Relaxed point defects in Li2HfN2 (P-3m1)

Each is one defect in a periodic cell, named by the atoms that it adds and removes. Nearby atoms may have rearranged, and its site needn't be the most stable one. Unless it was free, the lattice is the bulk crystal's, which may come from another functional.

One interstitial N atom (Hf18Li36N37, charge +2, atomic moments summing to 0.7 μB), loosely relaxed in r2SCAN:
91
Lattice="9.7317 0 0 4.8659 8.4279 0 0 0 10.8455" pbc="T T T"
Hf 1.644 2.805 0.044
Hf 8.097 2.808 0.045
Hf 9.738 5.652 0.046
N 4.871 0.949 1.179
N 1.671 0.995 1.169
N 8.084 0.981 1.174
N 3.242 3.77 1.168
N 6.499 3.774 1.17
N 9.733 3.76 1.177
N 8.097 6.553 1.179
N 11.363 6.551 1.184
N 4.858 6.329 1.32
N 4.864 7.448 1.825
Li 3.269 1.895 2.094
Li 6.468 1.888 2.102
Li 9.74 1.88 2.097
Li 8.102 4.697 2.098
Li 11.367 4.693 2.099
Li 9.732 7.515 2.098
Li 4.858 4.513 2.155
Li 12.679 7.638 2.226
Li 6.786 7.661 2.201
Li 4.864 0.942 3.362
Li 1.597 0.999 3.397
Li 8.141 0.996 3.396
Li 3.204 3.755 3.395
Li 6.525 3.758 3.39
Li 9.731 3.757 3.372
Li 8.151 6.504 3.411
Li 11.3 6.499 3.415
Li 4.856 6.569 3.526
N 3.241 1.887 4.235
N 6.494 1.886 4.232
N 4.866 4.688 4.24
N 9.73 7.494 4.238
N 9.733 1.887 4.251
N 8.118 4.685 4.254
N 11.346 4.684 4.256
N 6.511 7.506 4.256
N 12.947 7.501 4.268
Hf 3.246 0.011 5.428
Hf 6.486 0.011 5.423
Hf 4.867 2.816 5.42
Hf 8.113 2.822 5.446
Hf 11.348 2.824 5.447
Hf 9.732 0.023 5.465
Hf 6.497 5.624 5.453
Hf 9.728 5.612 5.467
Hf 12.963 5.627 5.458
N 1.616 0.942 6.634
N 4.863 0.943 6.615
N 8.111 0.942 6.635
N 3.242 3.752 6.63
N 6.486 3.754 6.63
N 4.865 6.562 6.631
N 8.109 6.562 6.639
N 11.35 6.562 6.641
N 9.729 3.752 6.652
Li 3.265 1.871 7.471
Li 6.472 1.872 7.47
Li 9.731 1.885 7.506
Li 4.867 4.692 7.497
Li 8.104 4.693 7.508
Li 11.36 4.694 7.507
Li 6.486 7.499 7.503
Li 9.734 7.525 7.482
Li 12.981 7.5 7.504
Li 1.663 0.978 8.712
Li 4.87 0.951 8.731
Li 8.073 0.976 8.716
Li 3.248 3.701 8.708
Li 6.486 3.703 8.712
Li 4.866 6.556 8.75
Li 8.153 6.593 8.723
Li 11.316 6.591 8.722
Li 9.734 3.755 8.756
N 3.254 1.884 9.634
N 6.488 1.881 9.637
N 9.739 1.89 9.645
N 8.109 4.703 9.639
N 11.361 4.711 9.632
N 9.738 7.508 9.648
N 4.866 4.707 9.656
N 6.465 7.502 9.675
N 13.014 7.498 9.682
Hf 9.739 0.124 10.699
Hf 12.874 5.549 10.714
Hf 6.589 5.566 10.711
Hf 3.267 0.029 10.816
Hf 6.48 0.023 10.816
Hf 4.873 2.813 10.815

One interstitial N atom (Hf18Li36N37, charge -2, atomic moments summing to 0.7 μB), loosely relaxed in r2SCAN:
91
Lattice="9.7317 0 0 4.8659 8.4279 0 0 0 10.8455" pbc="T T T"
Hf 14.587 8.419 0.406
N 7.933 1.008 1.128
N 4.849 6.357 1.11
N 4.853 0.937 1.177
N 1.749 1.003 1.183
N 3.242 3.731 1.179
N 6.476 3.734 1.177
N 9.727 3.752 1.202
N 8.118 6.541 1.2
N 11.328 6.538 1.191
Li 3.313 1.908 2.038
Li 6.405 1.906 2.03
Li 4.861 4.591 2.03
Li 8.103 4.678 2.062
Li 11.358 4.678 2.062
Li 9.73 7.496 2.062
Li 9.733 1.93 2.228
Li 6.549 7.442 2.209
Li 12.89 7.438 2.17
N 0.003 0.001 2.705
Li 8.057 0.985 3.207
Li 4.875 6.503 3.193
Li 1.709 0.984 3.251
Li 4.868 0.933 3.357
Li 3.244 3.748 3.357
Li 6.495 3.746 3.356
Li 9.739 3.838 3.389
Li 8.196 6.518 3.389
Li 11.284 6.517 3.382
N 3.27 1.888 4.229
N 6.482 1.884 4.22
N 4.875 4.674 4.217
N 8.123 4.691 4.241
N 11.359 4.695 4.241
N 12.852 7.426 4.236
N 9.744 7.49 4.241
N 9.75 2.069 4.309
N 6.667 7.42 4.291
Hf 0.015 0.007 5.017
Hf 3.25 0.009 5.447
Hf 6.504 0.01 5.434
Hf 1.63 2.816 5.446
Hf 4.881 2.824 5.433
Hf 8.125 2.821 5.447
Hf 3.259 5.628 5.433
Hf 6.504 5.631 5.439
Hf 9.744 5.63 5.471
N 4.872 6.566 6.547
N 1.636 0.944 6.571
N 4.884 0.946 6.635
N 8.117 0.938 6.556
N 3.261 3.758 6.637
N 6.488 3.752 6.637
N 11.359 6.556 6.649
N 9.74 3.763 6.668
N 8.129 6.552 6.664
Li 9.74 1.78 7.421
Li 6.416 7.542 7.419
Li 13.054 7.538 7.416
Li 3.215 1.856 7.519
Li 6.531 1.853 7.515
Li 4.87 4.732 7.513
Li 8.12 4.687 7.527
Li 11.357 4.683 7.525
Li 9.738 7.495 7.525
Li 4.864 0.934 8.739
Li 3.245 3.74 8.741
Li 6.478 3.738 8.736
Li 8.072 6.572 8.749
Li 11.382 6.568 8.747
Li 1.543 0.885 8.849
Li 8.186 0.882 8.846
Li 9.728 3.695 8.752
Li 4.859 6.648 8.843
N 3.241 1.867 9.616
N 6.471 1.874 9.6
N 4.861 4.663 9.596
N 8.111 4.675 9.626
N 11.337 4.666 9.629
N 9.716 7.482 9.629
N 9.729 1.86 9.717
N 6.483 7.485 9.707
N 12.964 7.481 9.693
Hf 4.855 2.796 10.795
Hf 8.097 2.796 10.823
Hf 11.344 2.797 10.829
Hf 6.475 5.606 10.817
Hf 9.717 5.602 10.834
Hf 12.969 5.61 10.818
Hf 8.091 8.413 10.83
Hf 11.352 8.418 10.819

One interstitial Hf atom (Hf19Li36N36, charge +4), loosely relaxed in r2SCAN:
91
Lattice="9.7317 0 0 4.8659 8.4279 0 0 0 10.8455" pbc="T T T"
N 8.085 0.906 1.134
N 9.704 3.733 1.109
N 4.827 6.546 1.133
N 8.086 6.534 1.109
N 11.328 6.537 1.135
N 1.536 0.889 1.214
N 6.442 3.718 1.195
N 4.787 0.971 1.288
N 3.234 3.651 1.286
Li 6.625 1.815 2.018
Li 9.643 1.921 2.022
Li 8.148 4.7 2.016
Li 11.27 4.661 2.041
Li 4.88 4.827 2.021
Li 6.488 7.389 2.025
Li 9.673 7.425 2.04
Hf 3.097 1.783 2.101
Li 12.945 7.474 2.083
Li 5.122 2.955 2.938
Li 9.712 3.739 3.348
Li 6.713 3.877 3.34
Li 8.096 6.534 3.347
Li 11.338 6.543 3.348
Li 1.207 0.698 3.361
Li 5.084 0.738 3.408
Li 8.104 0.899 3.374
Li 3.18 4.017 3.416
Li 4.833 6.567 3.375
N 3.288 1.901 4.122
N 6.467 1.913 4.159
N 9.693 1.863 4.22
N 4.89 4.642 4.16
N 8.135 4.694 4.227
N 11.325 4.684 4.228
N 6.463 7.462 4.217
N 9.721 7.463 4.227
N 12.956 7.479 4.241
Hf 8.099 2.789 5.393
Hf 11.304 2.812 5.419
Hf 6.467 5.619 5.393
Hf 9.715 5.607 5.39
Hf 8.089 8.384 5.415
Hf 4.882 2.818 5.534
Hf 12.947 5.631 5.455
Hf 11.352 8.393 5.457
Hf 14.557 8.404 5.489
N 1.61 0.928 6.577
N 4.844 0.931 6.592
N 8.086 0.925 6.619
N 3.229 3.725 6.592
N 6.463 3.73 6.609
N 9.724 3.72 6.586
N 4.846 6.537 6.619
N 8.085 6.559 6.585
N 11.351 6.552 6.619
Li 8.078 4.661 7.427
Li 3.2 1.845 7.474
Li 6.498 1.857 7.496
Li 9.706 1.885 7.473
Li 4.856 4.696 7.496
Li 11.331 4.66 7.473
Li 6.487 7.465 7.471
Li 9.701 7.481 7.472
Li 12.946 7.472 7.517
Li 1.552 0.896 8.666
Li 4.862 0.925 8.68
Li 8.089 0.92 8.72
Li 3.232 3.745 8.681
Li 6.487 3.744 8.686
Li 9.644 3.767 8.659
Li 4.846 6.541 8.72
Li 8.085 6.464 8.658
Li 11.312 6.53 8.708
N 3.211 1.853 9.614
N 6.444 1.851 9.632
N 9.704 1.857 9.601
N 4.826 4.652 9.633
N 8.067 4.657 9.604
N 11.338 4.653 9.607
N 6.46 7.475 9.6
N 9.7 7.491 9.605
N 12.931 7.465 9.648
Hf 11.24 2.827 10.612
Hf 8.071 8.317 10.609
Hf 4.884 2.817 10.684
Hf 8.076 2.807 10.796
Hf 6.471 5.585 10.799
Hf 9.691 5.592 10.807
Hf 12.939 5.639 10.806
Hf 11.357 8.384 10.805
Hf 14.532 8.386 10.823

One interstitial Hf atom (Hf19Li36N36, charge +3, atomic moments summing to 0.7 μB), loosely relaxed in r2SCAN:
91
Lattice="9.7317 0 0 4.8659 8.4279 0 0 0 10.8455" pbc="T T T"
N 9.705 3.737 1.115
N 8.085 6.539 1.126
N 11.331 6.543 1.149
N 4.821 6.555 1.143
N 1.516 0.888 1.214
N 8.09 0.926 1.152
N 6.435 3.719 1.204
N 4.822 0.964 1.284
N 3.236 3.625 1.301
Li 6.637 1.822 2.014
Li 9.634 1.926 2.012
Li 8.142 4.702 1.999
Li 11.275 4.663 2.025
Li 4.876 4.83 2.002
Li 6.483 7.383 2.014
Li 9.676 7.419 2.037
Hf 3.104 1.757 2.111
Li 12.944 7.479 2.07
Li 5.126 2.96 2.9
Li 1.169 0.683 3.333
Li 9.71 3.74 3.336
Li 6.712 3.878 3.337
Li 8.094 6.533 3.334
Li 11.341 6.544 3.338
Li 5.107 0.735 3.395
Li 8.103 0.903 3.368
Li 3.18 4.004 3.408
Li 4.83 6.566 3.365
N 3.289 1.895 4.141
N 6.468 1.915 4.163
N 9.691 1.863 4.224
N 4.888 4.642 4.156
N 8.135 4.693 4.227
N 11.326 4.682 4.225
N 6.461 7.463 4.214
N 9.723 7.464 4.223
N 12.956 7.48 4.242
Hf 8.099 2.791 5.399
Hf 11.306 2.808 5.416
Hf 6.467 5.62 5.393
Hf 9.713 5.607 5.389
Hf 8.088 8.388 5.404
Hf 4.881 2.814 5.524
Hf 12.948 5.629 5.45
Hf 11.353 8.392 5.462
Hf 14.557 8.403 5.492
N 1.611 0.925 6.576
N 4.847 0.926 6.591
N 8.086 0.923 6.618
N 3.229 3.726 6.59
N 6.466 3.732 6.607
N 9.723 3.722 6.586
N 4.848 6.533 6.609
N 11.351 6.549 6.609
N 8.086 6.556 6.576
Li 8.078 4.676 7.444
Li 3.204 1.839 7.48
Li 6.492 1.853 7.505
Li 9.71 1.88 7.485
Li 4.855 4.697 7.503
Li 11.331 4.665 7.481
Li 6.493 7.457 7.479
Li 9.696 7.471 7.478
Li 12.946 7.462 7.526
Li 1.561 0.883 8.686
Li 4.857 0.906 8.7
Li 8.085 0.908 8.736
Li 3.231 3.738 8.693
Li 6.49 3.741 8.695
Li 9.644 3.765 8.672
Li 8.087 6.494 8.685
Li 11.306 6.547 8.722
Li 4.851 6.555 8.727
N 3.21 1.849 9.609
N 6.445 1.85 9.624
N 9.704 1.855 9.595
N 4.826 4.648 9.626
N 11.341 4.648 9.605
N 8.067 4.655 9.601
N 6.462 7.442 9.575
N 12.934 7.445 9.62
N 9.701 7.455 9.584
Hf 11.241 2.832 10.629
Hf 4.886 2.822 10.693
Hf 8.07 8.349 10.659
Hf 8.076 2.81 10.808
Hf 6.47 5.612 10.776
Hf 9.691 5.617 10.789
Hf 12.938 5.674 10.779
Hf 11.331 8.404 10.833
Hf 14.538 8.401 10.836

N in place of one Li atom (Hf18Li35N37, charge +2), loosely relaxed in r2SCAN:
90
Lattice="9.7317 0 0 4.8659 8.4279 0 0 0 10.8455" pbc="T T T"
Hf 8.105 8.378 0.015
Hf 11.357 8.377 0.008
Hf 4.864 2.802 0.062
Hf 4.864 8.426 0.057
N 1.695 0.883 1.132
N 8.041 0.884 1.127
N 4.868 0.909 1.164
N 3.227 3.696 1.184
N 6.507 3.694 1.183
N 4.867 6.54 1.196
N 8.138 6.527 1.177
N 11.33 6.521 1.179
N 9.754 3.768 1.464
N 9.736 2.649 1.841
Li 3.245 1.822 2.108
Li 6.494 1.82 2.108
Li 4.871 4.679 2.112
Li 6.51 7.478 2.128
Li 9.738 7.48 2.097
Li 12.95 7.481 2.12
Li 7.934 4.772 2.171
Li 11.538 4.772 2.169
Li 1.435 1.055 3.243
Li 8.306 1.058 3.238
Li 4.867 0.939 3.359
Li 3.273 3.69 3.385
Li 6.465 3.687 3.385
Li 4.863 6.557 3.352
Li 8.144 6.577 3.386
Li 11.327 6.573 3.387
Li 9.737 3.741 3.562
N 3.238 1.876 4.237
N 6.502 1.875 4.235
N 4.872 4.674 4.226
N 8.105 4.678 4.227
N 11.37 4.679 4.228
N 6.483 7.497 4.22
N 9.736 7.5 4.229
N 12.991 7.499 4.219
N 9.735 1.909 4.348
Hf 3.234 0.02 5.391
Hf 6.505 0.017 5.386
Hf 3.246 5.614 5.407
Hf 6.49 5.616 5.402
Hf 4.87 8.414 5.435
Hf 1.635 2.806 5.469
Hf 4.871 2.799 5.45
Hf 8.104 2.806 5.472
Hf 9.734 5.64 5.471
N 1.628 0.927 6.635
N 4.869 0.938 6.621
N 8.107 0.927 6.634
N 3.254 3.75 6.635
N 6.481 3.75 6.635
N 8.114 6.546 6.615
N 11.356 6.544 6.615
N 4.868 6.555 6.61
N 9.732 3.756 6.65
Li 3.246 1.854 7.492
Li 6.493 1.852 7.491
Li 9.736 1.877 7.499
Li 4.87 4.715 7.471
Li 8.116 4.673 7.498
Li 11.354 4.668 7.499
Li 6.493 7.462 7.461
Li 9.74 7.505 7.464
Li 12.976 7.464 7.461
Li 1.606 0.851 8.717
Li 4.867 0.929 8.736
Li 8.133 0.852 8.716
Li 6.434 3.749 8.712
Li 3.301 3.75 8.712
Li 11.385 6.541 8.709
Li 8.085 6.554 8.705
Li 9.732 3.725 8.773
Li 4.867 6.569 8.752
N 3.254 1.86 9.62
N 6.489 1.858 9.621
N 9.738 7.439 9.623
N 9.737 1.878 9.703
N 8.139 4.639 9.694
N 11.339 4.637 9.682
N 4.87 4.672 9.665
N 6.495 7.456 9.651
N 12.978 7.456 9.652
Hf 1.761 2.707 10.703
Hf 7.98 2.705 10.705
Hf 9.735 5.711 10.734
Hf 3.259 5.615 10.824
Hf 6.472 5.615 10.823

N in place of one Li atom (Hf18Li35N37, charge +4), loosely relaxed in r2SCAN:
90
Lattice="9.7317 0 0 4.8659 8.4279 0 0 0 10.8455" pbc="T T T"
Hf 4.853 2.825 0.021
Hf 3.255 5.597 0.024
Hf 6.481 5.612 0.02
Hf 6.496 0 0.057
N 8.017 0.883 1.13
N 8.137 6.567 1.147
N 4.8 0.916 1.162
N 3.205 3.72 1.159
N 6.488 3.714 1.191
N 11.306 6.505 1.163
N 4.841 6.566 1.189
N 1.309 1.292 1.523
N 9.872 3.305 1.517
N 10.309 2.214 2.01
Li 6.464 1.845 2.128
Li 3.297 1.929 2.143
Li 4.866 4.676 2.125
Li 11.431 4.696 2.146
Li 9.709 7.48 2.099
Li 12.944 7.486 2.13
Li 8.065 4.664 2.162
Li 6.451 7.459 2.163
Li 8.271 1.032 3.234
Li 4.855 0.914 3.362
Li 3.25 3.744 3.403
Li 6.469 3.717 3.364
Li 4.834 6.543 3.361
Li 8.137 6.567 3.363
Li 11.33 6.554 3.361
Li 1.6 0.963 3.489
Li 9.745 3.708 3.489
N 3.251 1.877 4.237
N 6.499 1.875 4.222
N 4.867 4.679 4.223
N 8.11 4.683 4.217
N 11.364 4.683 4.237
N 6.489 7.49 4.215
N 9.737 7.493 4.227
N 12.987 7.496 4.221
N 9.768 1.892 4.257
Hf 3.266 0 5.435
Hf 6.507 0.007 5.372
Hf 4.87 2.799 5.41
Hf 8.072 2.836 5.447
Hf 6.492 5.619 5.385
Hf 9.745 5.634 5.431
Hf 12.972 5.623 5.411
Hf 4.869 8.376 5.443
Hf 1.671 2.835 5.497
N 1.616 0.935 6.618
N 4.872 0.935 6.616
N 8.129 0.945 6.596
N 6.504 3.746 6.615
N 9.731 3.739 6.618
N 3.258 3.752 6.631
N 4.877 6.565 6.614
N 8.111 6.554 6.616
N 11.359 6.557 6.617
Li 4.903 4.7 7.443
Li 3.244 1.858 7.491
Li 6.49 1.883 7.456
Li 9.737 1.875 7.462
Li 8.108 4.684 7.458
Li 11.341 4.691 7.492
Li 6.486 7.486 7.458
Li 9.735 7.489 7.453
Li 12.989 7.485 7.456
Li 1.582 0.876 8.722
Li 8.089 0.921 8.691
Li 4.908 0.958 8.69
Li 9.662 3.741 8.722
Li 3.333 3.798 8.665
Li 6.467 3.756 8.734
Li 4.867 6.525 8.734
Li 8.05 6.518 8.685
Li 11.394 6.581 8.693
N 3.23 1.853 9.625
N 6.488 1.868 9.644
N 11.33 4.677 9.627
N 9.676 7.455 9.622
N 12.974 7.496 9.647
N 9.745 1.882 9.711
N 8.134 4.642 9.719
N 4.87 4.682 9.67
N 6.465 7.532 9.72
Hf 1.706 2.855 10.582
Hf 9.727 5.724 10.736
Hf 8.203 8.363 10.732
Hf 7.99 2.717 10.782
Hf 14.459 8.368 10.783

N in place of one Li atom (Hf18Li35N37, charge -2), loosely relaxed in r2SCAN:
90
Lattice="9.7317 0 0 4.8659 8.4279 0 0 0 10.8455" pbc="T T T"
Hf 8.166 2.771 0.137
Hf 4.862 8.402 0.099
Hf 11.283 2.76 0.162
N 1.73 0.773 1.137
N 8.016 0.766 1.139
N 4.871 0.904 1.194
N 3.219 3.707 1.242
N 6.519 3.708 1.24
N 9.737 4.052 1.155
N 4.87 6.535 1.219
N 8.103 6.55 1.179
N 11.368 6.548 1.186
N 9.717 2.721 1.668
Li 9.739 7.464 2.04
Li 3.288 1.766 2.095
Li 6.462 1.758 2.1
Li 4.871 4.651 2.081
Li 8.119 4.757 2.093
Li 11.355 4.764 2.093
Li 6.542 7.509 2.126
Li 12.922 7.524 2.133
Li 8.564 1.456 2.896
Li 1.241 1.385 2.964
Li 3.226 3.713 3.349
Li 6.509 3.712 3.347
Li 4.865 6.519 3.333
Li 4.868 0.909 3.352
Li 9.742 3.62 3.386
Li 8.119 6.541 3.362
Li 11.35 6.54 3.36
N 3.241 1.874 4.234
N 6.492 1.877 4.238
N 4.871 4.657 4.241
N 8.12 4.656 4.244
N 11.351 4.656 4.244
N 9.736 7.481 4.214
N 6.478 7.444 4.251
N 12.993 7.435 4.258
N 9.738 1.876 4.432
Hf 3.215 0 5.381
Hf 4.867 2.794 5.438
Hf 3.25 5.597 5.45
Hf 6.48 5.598 5.448
Hf 9.733 5.595 5.436
Hf 4.863 8.413 5.377
Hf 11.385 8.426 5.379
Hf 1.634 2.783 5.481
Hf 8.103 2.774 5.474
N 1.644 0.909 6.644
N 4.868 0.918 6.6
N 8.093 0.908 6.642
N 6.478 3.724 6.648
N 4.868 6.517 6.639
N 8.108 6.537 6.605
N 11.358 6.538 6.607
N 3.255 3.723 6.652
N 9.733 3.746 6.662
Li 3.262 1.832 7.525
Li 6.477 1.832 7.522
Li 9.735 1.837 7.524
Li 8.114 4.668 7.531
Li 11.354 4.675 7.536
Li 6.48 7.494 7.505
Li 9.736 7.487 7.477
Li 12.99 7.492 7.505
Li 4.867 4.645 7.553
Li 8.091 6.54 8.734
Li 11.382 6.548 8.736
Li 1.613 0.942 8.82
Li 4.867 0.909 8.768
Li 8.129 0.94 8.817
Li 3.204 3.697 8.816
Li 6.526 3.696 8.812
Li 9.737 3.704 8.807
Li 4.867 6.545 8.786
N 8.088 4.687 9.62
N 11.378 4.694 9.626
N 6.482 7.45 9.628
N 9.745 7.463 9.566
N 12.996 7.454 9.629
N 3.261 1.854 9.662
N 6.485 1.854 9.662
N 9.736 1.878 9.693
N 4.87 4.645 9.681
Hf 4.862 2.765 10.842
Hf 6.509 5.601 10.83
Hf 9.733 5.639 10.753
Hf 12.957 5.602 10.835
Hf 8.097 8.394 10.817
Hf 11.363 8.408 10.809

N in place of one Li atom (Hf18Li35N37, charge +1, atomic moments summing to 0.7 μB), loosely relaxed in r2SCAN:
90
Lattice="9.7317 0 0 4.8659 8.4279 0 0 0 10.8455" pbc="T T T"
Hf 4.878 2.798 0.054
Hf 14.591 8.423 0.073
N 8.033 0.844 1.138
N 1.696 0.876 1.131
N 4.864 0.911 1.171
N 3.23 3.703 1.189
N 6.505 3.701 1.199
N 4.867 6.539 1.203
N 8.127 6.539 1.179
N 11.349 6.536 1.175
N 9.765 3.977 1.359
N 9.719 2.793 1.686
Li 3.243 1.817 2.103
Li 6.494 1.802 2.109
Li 4.871 4.677 2.116
Li 6.516 7.484 2.13
Li 9.742 7.477 2.088
Li 12.94 7.48 2.122
Li 7.967 4.77 2.165
Li 11.489 4.771 2.157
Li 1.4 1.09 3.214
Li 8.339 1.077 3.211
Li 4.864 0.933 3.36
Li 3.258 3.693 3.383
Li 6.474 3.685 3.383
Li 4.862 6.553 3.358
Li 8.138 6.571 3.385
Li 11.335 6.564 3.387
Li 9.745 3.667 3.483
N 3.234 1.87 4.237
N 6.503 1.868 4.236
N 4.869 4.666 4.231
N 8.112 4.665 4.229
N 11.363 4.664 4.235
N 6.48 7.489 4.226
N 9.737 7.491 4.225
N 12.992 7.488 4.229
N 9.734 1.882 4.39
Hf 3.229 0.005 5.392
Hf 6.506 0.007 5.392
Hf 3.247 5.606 5.423
Hf 6.488 5.605 5.416
Hf 4.867 8.424 5.435
Hf 1.627 2.789 5.473
Hf 4.871 2.796 5.454
Hf 8.112 2.789 5.47
Hf 9.735 5.617 5.452
N 4.868 0.932 6.618
N 3.257 3.742 6.646
N 6.48 3.741 6.643
N 4.87 6.539 6.625
N 8.11 6.539 6.612
N 11.357 6.538 6.615
N 1.638 0.913 6.651
N 8.098 0.915 6.65
N 9.732 3.755 6.659
Li 3.247 1.846 7.499
Li 6.494 1.848 7.498
Li 9.736 1.87 7.51
Li 4.877 4.702 7.49
Li 8.114 4.671 7.499
Li 11.353 4.666 7.503
Li 6.492 7.46 7.47
Li 9.735 7.496 7.463
Li 12.977 7.466 7.475
Li 1.602 0.854 8.73
Li 4.872 0.929 8.742
Li 8.133 0.867 8.735
Li 3.292 3.746 8.728
Li 6.46 3.74 8.735
Li 8.082 6.546 8.708
Li 11.385 6.543 8.712
Li 9.727 3.726 8.772
Li 4.866 6.567 8.758
N 3.25 1.862 9.627
N 6.504 1.865 9.639
N 9.729 7.456 9.605
N 12.982 7.454 9.648
N 9.737 1.878 9.693
N 8.126 4.648 9.673
N 11.344 4.645 9.671
N 4.873 4.671 9.67
N 6.49 7.455 9.653
Hf 1.743 2.707 10.733
Hf 9.731 5.704 10.741
Hf 8.016 2.71 10.767
Hf 3.253 5.615 10.833
Hf 6.48 5.613 10.819
Hf 8.111 8.383 10.843
Hf 11.366 8.388 10.842

N in place of one Li atom (Hf18Li35N37, charge +3, atomic moments summing to 0.8 μB), loosely relaxed in r2SCAN:
90
Lattice="9.7317 0 0 4.8659 8.4279 0 0 0 10.8455" pbc="T T T"
Hf 6.504 0.005 0.049
Hf 4.857 2.826 0.021
Hf 3.259 5.6 0.024
Hf 6.488 5.616 0.03
N 8.018 0.882 1.138
N 3.23 3.735 1.148
N 4.806 0.922 1.167
N 6.499 3.719 1.194
N 11.314 6.509 1.167
N 4.85 6.574 1.193
N 8.139 6.569 1.157
N 1.359 1.313 1.396
N 9.916 3.347 1.388
N 10.262 2.192 1.93
Li 6.472 1.843 2.134
Li 3.267 1.934 2.123
Li 4.87 4.679 2.128
Li 11.42 4.67 2.126
Li 9.715 7.482 2.102
Li 12.945 7.492 2.136
Li 8.095 4.653 2.157
Li 6.456 7.491 2.159
Li 8.322 1.059 3.233
Li 4.844 0.925 3.358
Li 1.519 1.016 3.442
Li 9.75 3.613 3.443
Li 3.244 3.742 3.409
Li 6.479 3.718 3.373
Li 11.334 6.538 3.358
Li 4.839 6.553 3.372
Li 8.124 6.56 3.359
N 3.233 1.877 4.235
N 6.494 1.877 4.228
N 4.865 4.679 4.225
N 8.113 4.671 4.218
N 11.356 4.668 4.235
N 6.48 7.497 4.217
N 9.732 7.49 4.218
N 12.984 7.49 4.228
N 9.739 1.874 4.398
Hf 6.498 0.004 5.373
Hf 4.866 2.8 5.422
Hf 6.485 5.615 5.396
Hf 9.735 5.617 5.418
Hf 12.97 5.618 5.424
Hf 8.113 8.427 5.418
Hf 1.65 2.822 5.509
Hf 8.084 2.814 5.465
Hf 4.857 8.397 5.463
N 1.63 0.921 6.646
N 4.866 0.933 6.614
N 8.102 0.93 6.633
N 6.486 3.749 6.63
N 3.258 3.751 6.641
N 9.724 3.756 6.646
N 4.871 6.548 6.631
N 8.104 6.549 6.615
N 11.353 6.553 6.615
Li 9.726 7.485 7.442
Li 3.251 1.851 7.496
Li 6.48 1.875 7.467
Li 9.735 1.873 7.491
Li 4.904 4.702 7.453
Li 8.098 4.691 7.46
Li 11.34 4.698 7.495
Li 6.491 7.474 7.459
Li 12.977 7.482 7.466
Li 1.599 0.862 8.715
Li 4.906 0.948 8.699
Li 8.087 0.921 8.7
Li 3.345 3.804 8.663
Li 6.47 3.757 8.739
Li 9.659 3.759 8.714
Li 4.869 6.531 8.74
Li 8.058 6.52 8.7
Li 11.385 6.582 8.7
N 3.257 1.849 9.616
N 11.342 4.703 9.616
N 9.68 7.457 9.634
N 6.497 1.867 9.651
N 9.744 1.879 9.677
N 8.135 4.647 9.719
N 4.88 4.689 9.675
N 6.472 7.53 9.722
N 12.977 7.503 9.653
Hf 1.703 2.853 10.554
Hf 8.199 8.374 10.747
Hf 8.006 2.726 10.788
Hf 9.735 5.712 10.752
Hf 14.476 8.378 10.79

N in place of one Li atom (Hf18Li35N37, charge -1, atomic moments summing to 0.7 μB), loosely relaxed in r2SCAN:
90
Lattice="9.7317 0 0 4.8659 8.4279 0 0 0 10.8455" pbc="T T T"
Hf 1.691 2.72 0.002
Hf 4.914 2.785 0.021
Hf 3.236 5.605 0.01
Hf 8.163 2.769 0.092
Hf 14.583 8.41 0.09
N 1.719 0.838 1.128
N 8.022 0.762 1.142
N 4.871 0.906 1.185
N 3.218 3.707 1.219
N 6.507 3.704 1.227
N 9.731 4.007 1.192
N 4.871 6.538 1.213
N 8.117 6.549 1.185
N 11.368 6.54 1.181
N 9.615 2.772 1.715
Li 3.285 1.795 2.093
Li 6.477 1.757 2.106
Li 4.873 4.661 2.094
Li 8.064 4.748 2.122
Li 11.37 4.738 2.094
Li 6.534 7.517 2.132
Li 9.755 7.47 2.059
Li 12.921 7.506 2.131
Li 1.283 1.333 3.038
Li 8.504 1.326 3
Li 4.862 6.531 3.342
Li 4.863 0.92 3.355
Li 9.747 3.635 3.441
Li 3.231 3.715 3.36
Li 6.494 3.697 3.36
Li 8.129 6.55 3.366
Li 11.349 6.531 3.366
N 3.234 1.877 4.234
N 6.498 1.873 4.236
N 4.869 4.659 4.236
N 8.116 4.659 4.239
N 11.354 4.656 4.244
N 6.479 7.459 4.242
N 9.738 7.484 4.215
N 12.992 7.453 4.253
N 9.737 1.877 4.434
Hf 3.221 0.002 5.38
Hf 6.511 0.001 5.377
Hf 4.868 2.793 5.443
Hf 3.253 5.603 5.444
Hf 6.483 5.6 5.43
Hf 9.733 5.602 5.443
Hf 4.866 8.417 5.395
Hf 1.625 2.786 5.483
Hf 8.108 2.779 5.478
N 4.865 0.924 6.607
N 8.09 0.912 6.647
N 6.479 3.728 6.645
N 4.869 6.525 6.636
N 8.108 6.539 6.603
N 11.356 6.538 6.613
N 1.645 0.907 6.65
N 3.257 3.729 6.655
N 9.731 3.75 6.668
Li 3.251 1.838 7.516
Li 6.477 1.836 7.516
Li 9.735 1.847 7.518
Li 4.885 4.666 7.528
Li 8.107 4.675 7.518
Li 11.352 4.669 7.526
Li 6.488 7.473 7.49
Li 9.733 7.493 7.471
Li 12.983 7.49 7.499
Li 8.092 6.537 8.726
Li 11.378 6.543 8.733
Li 1.602 0.89 8.779
Li 4.861 0.918 8.763
Li 8.12 0.931 8.794
Li 3.257 3.728 8.778
Li 6.52 3.703 8.79
Li 9.724 3.716 8.792
Li 4.862 6.551 8.775
N 8.093 4.686 9.621
N 11.37 4.662 9.646
N 6.488 7.449 9.637
N 9.724 7.459 9.583
N 12.993 7.455 9.631
N 3.233 1.871 9.653
N 6.481 1.858 9.662
N 9.737 1.879 9.696
N 4.88 4.655 9.675
Hf 6.498 5.605 10.809
Hf 9.729 5.647 10.761
Hf 8.114 8.378 10.831
Hf 11.373 8.404 10.816
